Relaxed structures from a DFT study of the reaction O-AlMeCl* + H2O + H2O → O-AlCl(OH)* + CH4 + H2O (co-reactant's ligand exchange; following O-H* + AlMe2Cl → O-AlMeCl* + CH4; the grafted Al is bonded to one O and one OH of the surface) on α-cristobalite SiO2(101) with 4.9 single silanols per nm²

They can include metastable forms and reference structures, such as a clean host or a free molecule. Learned potentials proposed many of the starting structures, and made any amorphous part.

A slab (AlCClH22O66Si32), relaxed in r2SCAN+rVV10 with the first 40 atoms held:
123
Lattice="12.8567 0 0 -2.0524 12.6918 0 0 0 25" pbc="T T F"
H 7.08 2.814 6
H 3.353 5.987 6
H -0.375 9.16 6
H 8.755 12.333 6
H 1.73 0.184 6.474
H 10.859 3.357 6.474
H 7.132 6.53 6.474
H 3.405 9.703 6.474
O 5.86 1.102 7.332
O 2.133 4.275 7.332
O 11.262 7.448 7.332
O 7.535 10.621 7.332
Si 6.589 2.542 7.355
Si 2.862 5.715 7.355
Si -0.866 8.888 7.355
Si 8.264 12.061 7.355
Si 2.254 0.294 7.843
O 9.266 0.518 7.774
Si 11.383 3.467 7.843
O 5.539 3.691 7.774
Si 7.656 6.64 7.843
O 1.812 6.864 7.774
Si 3.929 9.813 7.843
O 10.942 10.037 7.774
O 0 2.816 7.898
O 9.129 5.989 7.898
O 5.402 9.162 7.898
O 1.675 12.335 7.898
Si 5.232 0.017 8.345
O 2.383 1.84 8.29
Si 1.505 3.19 8.345
O 11.512 5.013 8.29
Si 10.634 6.363 8.345
O 7.785 8.186 8.29
Si 6.907 9.536 8.345
O 4.058 11.358 8.29
O 7.806 2.577 8.414
O 4.078 5.75 8.414
O 0.351 8.923 8.414
O 9.48 12.096 8.414
Si 5.377 4.89 8.85
Si 9.109 1.721 8.851
O 10.408 2.679 8.863
O 6.678 5.849 8.865
Si 1.649 8.066 8.851
O 2.955 9.016 8.866
Si 10.775 11.237 8.851
O -0.775 12.188 8.866
O 5.242 0.648 9.832
O 1.543 3.842 9.816
O 10.681 7.011 9.82
O 6.914 10.173 9.829
O 5.192 4.29 10.339
O 10.523 10.663 10.338
O 8.949 1.155 10.356
O 1.457 7.491 10.354
O 0.163 2.13 11.239
O 9.24 5.339 11.221
Si 4.619 0.403 11.303
Si 0.907 3.566 11.266
Si 10.026 6.753 11.265
O 5.514 8.533 11.317
Si 6.305 9.949 11.301
O 1.806 11.67 11.295
O -0.134 4.756 11.612
O 9.005 7.949 11.615
O 3.605 1.606 11.674
O 5.295 11.145 11.68
Si 11.09 10.826 11.846
Si 9.464 1.375 11.878
Si 5.706 4.498 11.859
Si 1.953 7.697 11.877
O -0.298 10.174 11.927
O 10.931 0.755 12.114
O 7.183 3.894 12.081
O 3.426 7.067 12.108
O 5.824 6.072 12.202
O 9.587 2.942 12.254
O 2.061 9.242 12.311
O -1.622 12.383 12.254
O 5.817 0.455 12.392
Si 12.488 1.087 12.372
O 2.076 3.628 12.377
Si 8.719 4.296 12.351
O 11.195 6.757 12.389
Si 4.976 7.43 12.365
O 7.498 9.966 12.387
Si 1.193 10.623 12.382
O 8.41 0.62 12.84
Si 3.382 2.762 12.791
O 4.674 3.741 12.845
Si -0.353 5.882 12.751
Si 8.791 9.075 12.762
O 10.086 10.04 12.847
Si 5.092 12.311 12.78
O 0.936 6.874 12.855
O -0.138 1.768 13.834
O 8.898 4.992 13.817
O 1.239 11.262 13.83
O 5.113 7.976 13.901
H 0.765 1.722 14.182
O 2.986 2.161 14.238
H 9.772 4.902 14.217
O -0.664 5.186 14.188
H 6.012 8.125 14.226
O 8.415 8.354 14.172
O 4.89 11.59 14.228
H -0.317 4.299 14.338
H 8.763 7.469 14.323
H 3.599 1.595 14.737
H 1.996 7.05 14.697
H 3.524 7.099 14.903
H 3.853 10.137 14.878
H 4.53 12.167 14.924
O 2.682 7.363 15.302
H 2.914 8.896 15.375
O 3.098 9.892 15.449
Al 1.678 11.077 15.49
Cl 4.753 0.238 16.083
H -0.137 9.511 16.353
C 0.346 10.421 16.724
H -0.449 11.155 16.88
H 0.765 10.19 17.707

A slab (AlCClH22O66Si32), relaxed in r2SCAN+rVV10 with the first 40 atoms held:
123
Lattice="12.8567 0 0 -2.0524 12.6918 0 0 0 25" pbc="T T F"
H 7.08 2.814 6
H 3.353 5.987 6
H -0.375 9.16 6
H 8.755 12.333 6
H 1.73 0.184 6.474
H 10.859 3.357 6.474
H 7.132 6.53 6.474
H 3.405 9.703 6.474
O 5.86 1.102 7.332
O 2.133 4.275 7.332
O 11.262 7.448 7.332
O 7.535 10.621 7.332
Si 6.589 2.542 7.355
Si 2.862 5.715 7.355
Si -0.866 8.888 7.355
Si 8.264 12.061 7.355
Si 2.254 0.294 7.843
O 9.266 0.518 7.774
Si 11.383 3.467 7.843
O 5.539 3.691 7.774
Si 7.656 6.64 7.843
O 1.812 6.864 7.774
Si 3.929 9.813 7.843
O 10.942 10.037 7.774
O 0 2.816 7.898
O 9.129 5.989 7.898
O 5.402 9.162 7.898
O 1.675 12.335 7.898
Si 5.232 0.017 8.345
O 2.383 1.84 8.29
Si 1.505 3.19 8.345
O 11.512 5.013 8.29
Si 10.634 6.363 8.345
O 7.785 8.186 8.29
Si 6.907 9.536 8.345
O 4.058 11.358 8.29
O 7.806 2.577 8.414
O 4.078 5.75 8.414
O 0.351 8.923 8.414
O 9.48 12.096 8.414
Si 1.649 8.066 8.848
Si 9.109 1.721 8.852
O 10.409 2.679 8.863
Si 5.377 4.892 8.853
O 6.68 5.847 8.864
O 2.954 9.017 8.867
Si 10.774 11.237 8.851
O -0.774 12.187 8.866
O 5.243 0.639 9.836
O 1.546 3.834 9.821
O 10.685 7.007 9.822
O 6.922 10.171 9.828
O 1.446 7.479 10.343
O 10.521 10.664 10.338
O 8.946 1.161 10.359
O 5.186 4.322 10.354
O 0.163 2.11 11.231
O 9.247 5.317 11.209
Si 4.616 0.39 11.305
Si 0.909 3.545 11.267
Si 10.025 6.735 11.261
O 5.508 8.504 11.274
Si 6.296 9.921 11.291
O 1.785 11.665 11.295
O -0.14 4.73 11.615
O 8.999 7.924 11.614
O 3.608 1.599 11.672
O 5.289 11.122 11.665
Si 9.45 1.368 11.886
Si 5.691 4.519 11.881
Si 1.953 7.687 11.861
O -0.313 10.165 11.938
Si 11.076 10.817 11.851
O 10.922 0.758 12.121
O 7.17 3.909 12.084
O 3.42 7.063 12.093
O 9.562 2.932 12.283
O 5.807 6.083 12.27
O 2.051 9.232 12.292
O -1.638 12.372 12.272
O 5.808 0.425 12.401
Si 12.48 1.081 12.373
O 2.068 3.602 12.388
Si 8.707 4.296 12.351
O 11.191 6.733 12.389
Si 4.959 7.45 12.379
O 7.479 9.928 12.389
Si 1.183 10.609 12.377
Si -0.353 5.863 12.744
O 8.401 0.594 12.835
Si 3.384 2.746 12.795
O 0.93 6.866 12.841
Si 8.781 9.048 12.763
O 10.066 10.027 12.843
Si 5.086 12.277 12.778
O 4.667 3.732 12.851
O -0.138 1.779 13.828
O 8.888 5.022 13.805
O 1.247 11.225 13.837
O 5.083 8.107 13.864
H 0.765 1.728 14.173
O 2.996 2.127 14.24
H 9.757 4.928 14.214
O -0.627 5.18 14.197
H 5.976 8.237 14.207
O 8.443 8.317 14.176
O 4.896 11.536 14.214
H -0.331 4.269 14.311
H 8.682 7.386 14.253
H 1.697 7.035 14.604
H 3.604 1.542 14.717
H 3.89 9.885 14.797
H 4.513 12.082 14.921
H 2.853 8.76 15.347
O 2.145 7.324 15.416
O 3.123 9.729 15.38
Al 1.731 10.954 15.468
Cl 4.768 0.104 16.129
H 1.473 7.285 16.104
H -0.126 9.379 16.237
C 0.428 10.206 16.693
H -0.32 10.948 16.983
H 0.878 9.838 17.619

A slab (AlCClH22O66Si32), relaxed in r2SCAN+rVV10 with the first 40 atoms held:
123
Lattice="12.8567 0 0 -2.0524 12.6918 0 0 0 25" pbc="T T F"
H 7.08 2.814 6
H 3.353 5.987 6
H -0.375 9.16 6
H 8.755 12.333 6
H 1.73 0.184 6.474
H 10.859 3.357 6.474
H 7.132 6.53 6.474
H 3.405 9.703 6.474
O 5.86 1.102 7.332
O 2.133 4.275 7.332
O 11.262 7.448 7.332
O 7.535 10.621 7.332
Si 6.589 2.542 7.355
Si 2.862 5.715 7.355
Si -0.866 8.888 7.355
Si 8.264 12.061 7.355
Si 2.254 0.294 7.843
O 9.266 0.518 7.774
Si 11.383 3.467 7.843
O 5.539 3.691 7.774
Si 7.656 6.64 7.843
O 1.812 6.864 7.774
Si 3.929 9.813 7.843
O 10.942 10.037 7.774
O 0 2.816 7.898
O 9.129 5.989 7.898
O 5.402 9.162 7.898
O 1.675 12.335 7.898
Si 5.232 0.017 8.345
O 2.383 1.84 8.29
Si 1.505 3.19 8.345
O 11.512 5.013 8.29
Si 10.634 6.363 8.345
O 7.785 8.186 8.29
Si 6.907 9.536 8.345
O 4.058 11.358 8.29
O 7.806 2.577 8.414
O 4.078 5.75 8.414
O 0.351 8.923 8.414
O 9.48 12.096 8.414
Si 5.374 4.892 8.85
Si 1.65 8.066 8.845
Si 9.108 1.721 8.853
O 10.408 2.679 8.864
O 6.682 5.842 8.866
O 2.954 9.018 8.866
Si 10.775 11.237 8.852
O -0.774 12.187 8.865
O 5.255 0.643 9.834
O 1.54 3.836 9.821
O 10.69 6.98 9.835
O 6.934 10.172 9.827
O 5.143 4.318 10.342
O 1.461 7.474 10.337
O 10.528 10.666 10.34
O 8.942 1.168 10.363
O 0.175 2.108 11.235
Si 4.633 0.38 11.301
Si 0.92 3.544 11.275
O 9.264 5.316 11.274
Si 10.065 6.724 11.294
O 5.57 8.465 11.266
Si 6.323 9.899 11.292
O 1.798 11.66 11.274
O -0.125 4.722 11.649
O 9.045 7.921 11.639
O 3.622 1.581 11.678
O 5.291 11.078 11.672
Si 1.989 7.691 11.845
Si 11.097 10.82 11.849
Si 9.448 1.347 11.892
Si 5.688 4.485 11.855
O -0.293 10.163 11.926
O 7.161 3.836 11.974
O 10.929 0.751 12.105
O 3.457 7.06 12.068
O 9.533 2.903 12.339
Si 8.67 4.265 12.345
O 5.833 6.04 12.27
O 2.091 9.238 12.264
O -1.621 12.375 12.269
O 5.825 0.399 12.397
Si 12.484 1.078 12.37
O 2.093 3.591 12.382
O 11.235 6.719 12.414
Si 4.999 7.42 12.368
O 7.508 9.924 12.388
Si 1.207 10.603 12.359
O 8.415 0.544 12.836
Si 3.396 2.728 12.799
Si -0.297 5.866 12.778
O 0.972 6.889 12.834
Si 8.813 9.054 12.774
Si 5.092 12.237 12.78
O 4.688 3.704 12.856
O 10.094 10.037 12.852
O -0.162 1.771 13.831
O 8.78 5.029 13.786
O 1.276 11.214 13.821
O 5.121 8.079 13.854
H 0.741 1.752 14.18
O 3.008 2.111 14.245
H 6.016 8.224 14.189
O 8.467 8.336 14.193
O 4.893 11.5 14.216
H -0.472 4.269 14.325
O -0.399 5.228 14.264
H 8.789 7.435 14.304
H 8.67 4.504 14.582
H 1.758 6.951 14.574
H 3.605 1.505 14.709
H 3.87 9.786 14.792
H 4.487 12.036 14.917
O 2.22 7.223 15.385
H 2.823 8.684 15.362
O 3.098 9.656 15.373
Al 1.732 10.911 15.454
Cl 4.782 0.05 16.138
H 1.609 7.024 16.101
H -0.108 9.323 16.234
C 0.406 10.187 16.667
H -0.369 10.923 16.895
H 0.835 9.874 17.623

A slab (AlCClH22O66Si32), relaxed in r2SCAN+rVV10 with the first 40 atoms held:
123
Lattice="12.8567 0 0 -2.0524 12.6918 0 0 0 25" pbc="T T F"
H 7.08 2.814 6
H 3.353 5.987 6
H -0.375 9.16 6
H 8.755 12.333 6
H 1.73 0.184 6.474
H 10.859 3.357 6.474
H 7.132 6.53 6.474
H 3.405 9.703 6.474
O 5.86 1.102 7.332
O 2.133 4.275 7.332
O 11.262 7.448 7.332
O 7.535 10.621 7.332
Si 6.589 2.542 7.355
Si 2.862 5.715 7.355
Si -0.866 8.888 7.355
Si 8.264 12.061 7.355
Si 2.254 0.294 7.843
O 9.266 0.518 7.774
Si 11.383 3.467 7.843
O 5.539 3.691 7.774
Si 7.656 6.64 7.843
O 1.812 6.864 7.774
Si 3.929 9.813 7.843
O 10.942 10.037 7.774
O 0 2.816 7.898
O 9.129 5.989 7.898
O 5.402 9.162 7.898
O 1.675 12.335 7.898
Si 5.232 0.017 8.345
O 2.383 1.84 8.29
Si 1.505 3.19 8.345
O 11.512 5.013 8.29
Si 10.634 6.363 8.345
O 7.785 8.186 8.29
Si 6.907 9.536 8.345
O 4.058 11.358 8.29
O 7.806 2.577 8.414
O 4.078 5.75 8.414
O 0.351 8.923 8.414
O 9.48 12.096 8.414
Si 9.103 1.718 8.849
Si 5.376 4.892 8.846
Si 10.775 11.241 8.838
O 10.407 2.674 8.866
O 6.682 5.845 8.864
Si 1.651 8.063 8.85
O 2.953 9.02 8.864
O -0.774 12.188 8.869
O 5.246 0.635 9.838
O 1.553 3.825 9.831
O 10.681 6.986 9.834
O 6.956 10.178 9.826
O 8.902 1.136 10.34
O 5.174 4.302 10.331
O 1.471 7.468 10.34
O 10.529 10.661 10.329
Si 4.695 0.387 11.337
O 0.21 2.113 11.264
Si 0.988 3.53 11.31
Si 10.117 6.735 11.319
O 5.646 8.473 11.297
Si 6.373 9.913 11.306
O 9.363 5.311 11.354
O 1.879 11.658 11.376
O 3.672 1.57 11.735
O -0.064 4.697 11.715
O 9.099 7.928 11.692
O 5.341 11.082 11.7
Si 9.493 1.295 11.837
Si 5.767 4.481 11.824
Si 2.061 7.658 11.838
Si -1.685 10.829 11.792
O 10.972 0.653 11.919
O 7.236 3.81 11.919
O -0.231 10.152 11.859
O 3.535 7.021 11.97
O 5.937 6.038 12.214
O 2.164 9.209 12.244
Si 12.483 1.045 12.328
O 9.623 2.851 12.261
Si 8.742 4.202 12.349
O -1.559 12.367 12.267
O 5.922 0.424 12.384
O 2.164 3.56 12.409
O 11.334 6.788 12.388
Si 5.059 7.389 12.35
O 7.587 9.947 12.385
Si 1.264 10.55 12.38
Si 3.499 2.74 12.849
O 4.768 3.742 12.844
Si -0.223 5.901 12.771
O 1.061 6.867 12.84
Si 8.874 9.08 12.8
Si 5.164 12.25 12.818
O 8.518 0.516 12.855
O 10.207 10.041 12.86
O -0.272 1.724 13.8
O 8.828 4.854 13.839
O 5.105 7.981 13.859
O 1.23 11.054 13.889
O -0.497 5.318 14.28
H 5.967 8.145 14.255
O 8.602 8.481 14.276
H 11.172 9.869 14.278
O 5.014 11.645 14.308
O 3.404 2.194 14.357
H -0.466 4.362 14.392
H 0.098 1.176 14.51
H 4.263 11.071 14.481
H 2.798 1.491 14.619
H 8.431 4.359 14.559
H 9.251 7.87 14.658
O -1.036 9.688 14.998
H 11.372 6.48 15.183
H -1.209 8.759 15.306
Al 0.41 10.801 15.388
O 10.929 7.267 15.574
Cl -0.596 12.68 15.888
H 10.797 7.061 16.503
H 1.78 8.99 16.547
C 1.37 9.961 16.841
H 2.215 10.574 17.167
H 0.744 9.801 17.722

A slab (AlCClH18O64Si32), relaxed in r2SCAN+rVV10 with the first 40 atoms held:
117
Lattice="12.8567 0 0 -2.0524 12.6918 0 0 0 25" pbc="T T F"
H 7.08 2.814 6
H 3.353 5.987 6
H -0.375 9.16 6
H 8.755 12.333 6
H 1.73 0.184 6.474
H 10.859 3.357 6.474
H 7.132 6.53 6.474
H 3.405 9.703 6.474
O 5.86 1.102 7.332
O 2.133 4.275 7.332
O 11.262 7.448 7.332
O 7.535 10.621 7.332
Si 6.589 2.542 7.355
Si 2.862 5.715 7.355
Si -0.866 8.888 7.355
Si 8.264 12.061 7.355
Si 2.254 0.294 7.843
O 9.266 0.518 7.774
Si 11.383 3.467 7.843
O 5.539 3.691 7.774
Si 7.656 6.64 7.843
O 1.812 6.864 7.774
Si 3.929 9.813 7.843
O 10.942 10.037 7.774
O 0 2.816 7.898
O 9.129 5.989 7.898
O 5.402 9.162 7.898
O 1.675 12.335 7.898
Si 5.232 0.017 8.345
O 2.383 1.84 8.29
Si 1.505 3.19 8.345
O 11.512 5.013 8.29
Si 10.634 6.363 8.345
O 7.785 8.186 8.29
Si 6.907 9.536 8.345
O 4.058 11.358 8.29
O 7.806 2.577 8.414
O 4.078 5.75 8.414
O 0.351 8.923 8.414
O 9.48 12.096 8.414
Si 9.101 1.717 8.849
Si 5.378 4.895 8.849
Si 10.775 11.239 8.849
O 10.408 2.669 8.865
O 6.682 5.845 8.867
Si 1.649 8.069 8.862
O 2.958 9.014 8.862
O -0.774 12.191 8.866
O 5.303 0.652 9.825
O 1.559 3.784 9.849
O 10.649 6.986 9.834
O 6.947 10.159 9.828
O 8.867 1.129 10.331
O 10.536 10.688 10.345
O 5.174 4.328 10.351
O 1.439 7.547 10.378
O 1.878 11.543 11.144
O 0.065 2.112 11.226
Si 4.66 0.285 11.25
Si 0.892 3.499 11.286
O 9.273 5.291 11.287
Si 10.032 6.723 11.303
O 5.545 8.459 11.266
Si 6.325 9.881 11.286
O 3.568 1.444 11.595
O 5.291 11.071 11.634
O -0.079 4.72 11.66
O 9.013 7.912 11.683
Si 9.39 1.297 11.851
Si 5.7 4.496 11.871
Si 1.943 7.705 11.915
O -0.288 10.222 11.945
Si 11.089 10.841 11.857
O 10.855 0.628 11.991
O 7.167 3.868 12.053
O 3.424 7.082 12.053
O 9.546 2.853 12.249
Si 12.368 1.059 12.327
O 5.757 6.032 12.344
Si 1.222 10.642 12.342
O -1.657 12.399 12.312
O 5.786 0.343 12.408
O 2.055 3.401 12.429
Si 8.709 4.232 12.38
O 11.225 6.722 12.393
Si 4.962 7.44 12.39
O 2.036 9.241 12.415
O 7.494 9.904 12.394
Si 3.432 2.618 12.671
O 8.366 0.529 12.834
O 4.669 3.629 12.797
Si -0.326 5.861 12.789
Si 8.815 9.064 12.815
O 10.098 10.047 12.846
Si 5.07 12.186 12.784
O 0.942 6.857 12.862
O 1.302 11.512 13.675
O 12.518 1.837 13.755
O 8.794 4.84 13.876
O 5.211 8.056 13.87
H 4.966 8.972 14.052
O 3.392 1.819 14.167
O -0.635 5.14 14.211
H 9.651 5.108 14.223
O 4.882 11.38 14.174
H -0.437 4.198 14.266
O 8.656 8.452 14.299
H 12.619 1.3 14.548
H 7.814 8.039 14.51
H 4.022 2.199 14.801
Al 3.105 0.006 14.881
H 4.337 11.78 14.868
H -1.442 12.226 15.227
C 1.402 0.01 15.814
H 1.082 1.012 16.114
Cl 4.843 0.17 16.171
H -0.573 12.124 16.739

A slab (AlClH16O65Si32), relaxed in r2SCAN+rVV10 with the first 40 atoms held:
115
Lattice="12.8567 0 0 -2.0524 12.6918 0 0 0 25" pbc="T T F"
H 7.08 2.814 6
H 3.353 5.987 6
H -0.375 9.16 6
H 8.755 12.333 6
H 1.73 0.184 6.474
H 10.859 3.357 6.474
H 7.132 6.53 6.474
H 3.405 9.703 6.474
O 5.86 1.102 7.332
O 2.133 4.275 7.332
O 11.262 7.448 7.332
O 7.535 10.621 7.332
Si 6.589 2.542 7.355
Si 2.862 5.715 7.355
Si -0.866 8.888 7.355
Si 8.264 12.061 7.355
Si 2.254 0.294 7.843
O 9.266 0.518 7.774
Si 11.383 3.467 7.843
O 5.539 3.691 7.774
Si 7.656 6.64 7.843
O 1.812 6.864 7.774
Si 3.929 9.813 7.843
O 10.942 10.037 7.774
O 0 2.816 7.898
O 9.129 5.989 7.898
O 5.402 9.162 7.898
O 1.675 12.335 7.898
Si 5.232 0.017 8.345
O 2.383 1.84 8.29
Si 1.505 3.19 8.345
O 11.512 5.013 8.29
Si 10.634 6.363 8.345
O 7.785 8.186 8.29
Si 6.907 9.536 8.345
O 4.058 11.358 8.29
O 7.806 2.577 8.414
O 4.078 5.75 8.414
O 0.351 8.923 8.414
O 9.48 12.096 8.414
Si 9.105 1.718 8.857
O 10.407 2.673 8.866
Si 5.378 4.895 8.857
O 6.682 5.848 8.863
Si 1.649 8.063 8.851
O 2.952 9.02 8.863
Si 10.783 11.237 8.858
O -0.777 12.198 8.861
O 5.215 0.662 9.828
O 1.509 3.842 9.816
O 10.642 7.002 9.825
O 6.959 10.192 9.813
O 1.45 7.464 10.335
O 8.912 1.15 10.364
O 5.192 4.359 10.372
O 10.62 10.658 10.358
O 0.032 2.203 11.244
O 5.456 8.519 11.166
Si 6.258 9.923 11.228
Si 4.519 0.456 11.269
Si 0.818 3.621 11.251
O 9.192 5.346 11.26
Si 9.967 6.771 11.267
O 1.659 11.751 11.269
O 5.22 11.131 11.527
O 3.566 1.7 11.635
O -0.2 4.835 11.566
O 8.945 7.981 11.588
Si 9.373 1.356 11.907
Si 5.642 4.585 11.915
Si 1.911 7.718 11.868
Si 11.065 10.887 11.905
O 3.39 7.122 12.123
O 10.845 0.773 12.179
O 7.107 3.972 12.183
O 2.032 9.291 12.177
O -0.333 10.29 12.226
O -1.696 12.462 12.244
O 9.443 2.915 12.302
O 5.768 6.152 12.302
Si 4.928 7.527 12.346
O 5.724 0.439 12.371
Si 12.401 1.153 12.39
O 1.976 3.668 12.372
Si 8.661 4.323 12.409
O 11.123 6.814 12.397
O 7.382 9.955 12.386
Si 1.228 10.676 12.426
Si 4.984 12.26 12.644
Si -0.409 5.944 12.734
Si 8.719 9.102 12.74
O 8.319 0.516 12.834
Si 3.299 2.83 12.777
O 0.864 6.937 12.822
O 9.975 10.113 12.824
O 4.576 3.821 12.856
O -0.202 1.829 13.848
O 5.156 8.331 13.755
O 1.637 11.281 13.842
O 8.915 5.013 13.863
O 4.57 11.384 14.033
O -0.759 5.208 14.143
H 4.919 10.47 14.088
H 0.708 1.793 14.178
O 2.89 2.179 14.197
H 9.824 4.974 14.19
H 6.014 8.196 14.179
O 8.368 8.383 14.157
H -0.339 4.361 14.329
H 8.746 7.513 14.325
H 3.542 1.689 14.728
Al 2.9 11.418 14.997
Cl 5.034 0.666 15.901
O 3.125 10.069 15.993
H 3.368 10.096 16.915

A slab (AlClH16O65Si32), relaxed in r2SCAN+rVV10 with the first 40 atoms held:
115
Lattice="12.8567 0 0 -2.0524 12.6918 0 0 0 25" pbc="T T F"
H 7.08 2.814 6
H 3.353 5.987 6
H -0.375 9.16 6
H 8.755 12.333 6
H 1.73 0.184 6.474
H 10.859 3.357 6.474
H 7.132 6.53 6.474
H 3.405 9.703 6.474
O 5.86 1.102 7.332
O 2.133 4.275 7.332
O 11.262 7.448 7.332
O 7.535 10.621 7.332
Si 6.589 2.542 7.355
Si 2.862 5.715 7.355
Si -0.866 8.888 7.355
Si 8.264 12.061 7.355
Si 2.254 0.294 7.843
O 9.266 0.518 7.774
Si 11.383 3.467 7.843
O 5.539 3.691 7.774
Si 7.656 6.64 7.843
O 1.812 6.864 7.774
Si 3.929 9.813 7.843
O 10.942 10.037 7.774
O 0 2.816 7.898
O 9.129 5.989 7.898
O 5.402 9.162 7.898
O 1.675 12.335 7.898
Si 5.232 0.017 8.345
O 2.383 1.84 8.29
Si 1.505 3.19 8.345
O 11.512 5.013 8.29
Si 10.634 6.363 8.345
O 7.785 8.186 8.29
Si 6.907 9.536 8.345
O 4.058 11.358 8.29
O 7.806 2.577 8.414
O 4.078 5.75 8.414
O 0.351 8.923 8.414
O 9.48 12.096 8.414
Si 1.646 8.061 8.847
Si 9.107 1.721 8.85
O 10.408 2.675 8.866
Si 5.376 4.894 8.857
O 6.681 5.846 8.863
O 2.951 9.017 8.865
Si 10.784 11.238 8.853
O -0.776 12.199 8.861
O 5.241 0.674 9.822
O 1.534 3.841 9.818
O 10.629 7.007 9.825
O 6.942 10.151 9.836
O 1.419 7.442 10.318
O 8.927 1.142 10.353
O 5.18 4.343 10.363
O 10.629 10.661 10.353
O 0.063 2.197 11.228
O 1.734 11.698 11.212
Si 4.55 0.426 11.256
Si 0.858 3.608 11.259
O 9.193 5.376 11.289
Si 9.981 6.792 11.286
O 5.476 8.502 11.284
Si 6.29 9.894 11.283
O 3.564 1.634 11.647
O -0.155 4.818 11.59
O 8.979 8.011 11.636
O 5.269 11.128 11.584
Si 1.926 7.662 11.837
Si 9.428 1.378 11.876
Si 5.662 4.546 11.9
Si -1.742 10.897 11.883
O 3.39 7.019 12.043
O 10.888 0.761 12.143
O 7.129 3.911 12.112
O 2.087 9.235 12.149
O 9.512 2.938 12.248
O -0.282 10.273 12.164
O -1.623 12.472 12.221
O 5.78 6.103 12.312
O 5.746 0.426 12.371
Si 12.441 1.143 12.369
O 2.012 3.617 12.39
Si 8.664 4.311 12.396
O 11.163 6.806 12.387
Si 4.902 7.458 12.4
O 7.427 9.947 12.428
Si 1.283 10.624 12.358
Si 5.044 12.309 12.638
Si -0.386 5.931 12.748
O 8.366 0.572 12.825
Si 3.334 2.775 12.785
O 4.619 3.752 12.848
O 0.889 6.925 12.835
Si 8.794 9.136 12.797
O 10.036 10.165 12.832
O -0.187 1.816 13.834
O 1.702 11.236 13.773
O 8.811 4.93 13.885
O 5.095 8.128 13.856
O 4.677 11.544 14.108
H 0.711 1.761 14.19
O 2.955 2.123 14.218
H 9.702 5.098 14.216
O -0.723 5.206 14.163
H -0.382 4.316 14.306
O 8.691 8.497 14.274
H 8.009 7.841 14.439
H 4.391 8.538 14.4
H 5.312 10.876 14.414
H 3.571 1.572 14.72
Al 2.976 11.211 14.912
O 3.484 9.655 15.466
H 3.068 9.191 16.191
Cl 4.777 0.133 16.266

A slab (AlClH16O65Si32), relaxed in r2SCAN+rVV10 with the first 40 atoms held:
115
Lattice="12.8567 0 0 -2.0524 12.6918 0 0 0 25" pbc="T T F"
H 7.08 2.814 6
H 3.353 5.987 6
H -0.375 9.16 6
H 8.755 12.333 6
H 1.73 0.184 6.474
H 10.859 3.357 6.474
H 7.132 6.53 6.474
H 3.405 9.703 6.474
O 5.86 1.102 7.332
O 2.133 4.275 7.332
O 11.262 7.448 7.332
O 7.535 10.621 7.332
Si 6.589 2.542 7.355
Si 2.862 5.715 7.355
Si -0.866 8.888 7.355
Si 8.264 12.061 7.355
Si 2.254 0.294 7.843
O 9.266 0.518 7.774
Si 11.383 3.467 7.843
O 5.539 3.691 7.774
Si 7.656 6.64 7.843
O 1.812 6.864 7.774
Si 3.929 9.813 7.843
O 10.942 10.037 7.774
O 0 2.816 7.898
O 9.129 5.989 7.898
O 5.402 9.162 7.898
O 1.675 12.335 7.898
Si 5.232 0.017 8.345
O 2.383 1.84 8.29
Si 1.505 3.19 8.345
O 11.512 5.013 8.29
Si 10.634 6.363 8.345
O 7.785 8.186 8.29
Si 6.907 9.536 8.345
O 4.058 11.358 8.29
O 7.806 2.577 8.414
O 4.078 5.75 8.414
O 0.351 8.923 8.414
O 9.48 12.096 8.414
Si 9.104 1.715 8.848
Si 5.382 4.896 8.842
Si 10.775 11.254 8.837
O 10.411 2.666 8.866
O 6.683 5.85 8.863
Si 1.648 8.064 8.862
O 2.953 9.017 8.863
O -0.763 12.181 8.867
O 10.669 7.009 9.822
O 6.972 10.17 9.821
O 5.239 0.6 9.861
O 1.553 3.733 9.866
O 8.905 1.098 10.327
O 5.212 4.309 10.332
O 1.45 7.5 10.363
O 10.464 10.81 10.359
O 9.483 5.101 11.164
O 5.586 8.398 11.176
O 0.428 1.83 11.342
Si 1.029 3.348 11.343
Si 10.111 6.586 11.277
Si 6.38 9.802 11.271
Si 4.758 0.263 11.37
O 2.008 11.498 11.38
O 8.975 7.635 11.732
O -0.255 10.141 11.662
O 5.336 10.955 11.693
O 11.029 0.55 11.828
Si 9.541 1.198 11.81
O -0.091 4.435 11.752
Si 5.837 4.486 11.814
Si 11.1 10.677 11.817
O 3.713 1.402 11.864
O 7.306 3.841 11.921
Si 1.976 7.573 11.898
O 3.489 7.015 11.987
O 9.66 2.734 12.275
Si 8.847 4.13 12.301
O 5.899 6.029 12.267
O 11.334 6.604 12.329
Si 5.026 7.385 12.315
O 6.005 0.332 12.398
Si 12.469 0.941 12.431
O 2.235 3.448 12.419
O 7.574 9.759 12.351
Si 1.18 10.498 12.36
O 1.984 9.095 12.459
O 10.185 9.738 12.72
O -1.637 12.145 12.679
O 8.602 0.369 12.829
Si 3.597 2.687 12.834
O 4.863 3.669 12.803
Si -0.278 5.679 12.785
O 1.039 6.617 12.803
Si 8.838 8.85 12.8
Si 5.234 12.124 12.798
O 12.365 1.717 13.831
O 8.912 4.818 13.763
O 5.261 8.011 13.795
O 0.877 11.211 13.755
H 4.945 8.897 14.003
H 9.774 4.992 14.16
O -0.654 5.066 14.241
O 5.042 11.374 14.226
O 8.677 8.335 14.314
O 3.51 2.22 14.4
H -0.479 4.125 14.359
Al -0.581 11.825 14.433
H 0.23 1.442 14.486
H 7.864 7.871 14.534
H 2.239 1.284 14.977
H 4.078 2.696 15.009
H 5.395 11.774 15.022
O 1.458 0.713 15.09
Cl 11.147 10.5 15.592
